Relaxed structures: KMo2AgC2

Films of KMo2AgC2 with (11-20) faces were cut to different thicknesses. Each has the bulk's composition, and bare surfaces. Indices refer to the conventional cell of the ordered crystal (P-6m2). The in-plane lattice was held at the bulk's, and all atoms relaxed.

The (11-20) surface of KMo2AgC2 (P-6m2), 4.7 Å film, relaxed in PBEsol (GPAW):
18
Lattice="10.814 0 0 0 5.3839 0 0 0 16.1138" pbc="T T F"
K 0 4.408 5.846
C 2.209 2.564 6.513
C 8.605 2.564 6.513
Ag 5.407 4.624 6.679
Mo 3.274 0.986 6.9
Mo 7.54 0.986 6.9
K 0 1.747 8.057
Ag 5.407 2.257 8.057
Mo 2.866 3.495 8.057
Mo 7.948 3.495 8.057
C 2.017 5.292 8.057
C 8.797 5.292 8.057
Mo 3.274 0.986 9.214
Mo 7.54 0.986 9.214
Ag 5.407 4.624 9.434
C 2.209 2.564 9.601
C 8.605 2.564 9.601
K 0 4.408 10.267

The (11-20) surface of KMo2AgC2 (P-6m2), 6.2 Å film, relaxed in PBEsol (GPAW):
24
Lattice="10.814 0 0 0 5.3839 0 0 0 17.6708" pbc="T T F"
K 0 4.355 5.663
C 2.592 2.502 6.41
C 8.222 2.502 6.41
Ag 5.407 4.041 6.36
Mo 3.601 1.053 7.056
Mo 7.213 1.053 7.056
K 0 1.804 7.766
C 2.179 0.025 8.021
C 8.635 0.025 8.021
Mo 3 3.625 8.005
Mo 7.814 3.625 8.005
Ag 5.407 2.31 8.743
Ag 5.407 5.002 8.928
Mo 3 0.933 9.666
Mo 7.814 0.933 9.666
C 2.179 2.717 9.65
C 8.635 2.717 9.65
K 0 4.496 9.905
Mo 3.601 3.745 10.615
Mo 7.213 3.745 10.615
Ag 5.407 1.349 11.31
C 2.592 5.194 11.26
C 8.222 5.194 11.26
K 0 1.663 12.008

The (11-20) surface of KMo2AgC2 (P-6m2), 7.8 Å film, relaxed in PBEsol (GPAW):
30
Lattice="10.814 0 0 0 5.3839 0 0 0 19.2277" pbc="T T F"
K 0 4.326 5.679
C 2.531 2.662 6.47
C 8.283 2.662 6.47
Mo 3.309 1.004 6.816
Mo 7.505 1.004 6.816
Ag 5.407 4.496 6.86
K 0 1.785 7.69
C 2.173 5.333 7.902
C 8.641 5.333 7.902
Mo 2.971 3.537 8.162
Mo 7.843 3.537 8.162
Ag 5.407 2.03 8.261
Mo 2.973 0.86 9.614
Mo 7.841 0.86 9.614
C 1.99 2.578 9.614
C 8.824 2.578 9.614
K 0 4.589 9.614
Ag 5.407 4.644 9.614
Ag 5.407 2.03 10.967
Mo 2.971 3.537 11.066
Mo 7.843 3.537 11.066
C 2.173 5.333 11.326
C 8.641 5.333 11.326
K 0 1.785 11.537
Mo 3.309 1.004 12.412
Mo 7.505 1.004 12.412
Ag 5.407 4.496 12.368
C 2.531 2.662 12.758
C 8.283 2.662 12.758
K 0 4.326 13.548

The (11-20) surface of KMo2AgC2 (P-6m2), 9.3 Å film, relaxed in PBEsol (GPAW):
36
Lattice="10.814 0 0 0 5.3839 0 0 0 20.7846" pbc="T T F"
K 0 4.514 5.69
C 3.322 2.675 6.431
C 7.492 2.675 6.431
Ag 5.407 3.513 6.427
Mo 3.814 0.985 7.094
Mo 7 0.985 7.094
K 0 1.808 7.643
C 2.264 5.371 7.857
C 8.55 5.371 7.857
Mo 3.043 3.605 8.169
Mo 7.771 3.605 8.169
Ag 5.407 4.887 8.908
Ag 5.407 2.23 9.199
K 0 4.6 9.466
C 2.023 2.612 9.559
C 8.791 2.612 9.559
Mo 2.957 0.895 9.66
Mo 7.857 0.895 9.66
Mo 2.957 3.587 11.125
Mo 7.857 3.587 11.125
C 2.023 5.304 11.226
C 8.791 5.304 11.226
K 0 1.908 11.319
Ag 5.407 4.922 11.585
Ag 5.407 2.195 11.876
Mo 3.043 0.913 12.615
Mo 7.771 0.913 12.615
C 2.264 2.679 12.928
C 8.55 2.679 12.928
K 0 4.5 13.142
Mo 3.814 3.677 13.691
Mo 7 3.677 13.691
Ag 5.407 0.821 14.357
C 3.322 5.367 14.354
C 7.492 5.367 14.354
K 0 1.822 15.095
